Relaxed structures from a DFT study of gaseous RhOF; name: fluorooxorhodium

They can include metastable forms and fragments. An ion may have rearranged or come apart. Learned potentials proposed many of the starting structures.

The neutral form of RhOF (1 F, 1 O and 1 Rh atoms, triplet), relaxed in ωB97X-D3(BJ):
3
pbc="F F F"
Rh -0.045 -0.061 -0.017
O -1.003 -1.388 -0.397
F 1.047 1.449 0.414

The cation of RhOF (1 F, 1 O and 1 Rh atoms, charge +1, doublet), relaxed in ωB97X-D3(BJ):
3
pbc="F F F"
Rh -0.309 0.139 0.053
O -0.807 -1.322 -0.374
F 1.116 1.182 0.321

The anion of RhOF (1 F, 1 O and 1 Rh atoms, charge -1, quartet), relaxed in ωB97X-D3(BJ):
3
pbc="F F F"
Rh -0.052 -0.07 -0.018
O -1.06 -1.438 -0.381
F 1.112 1.508 0.399
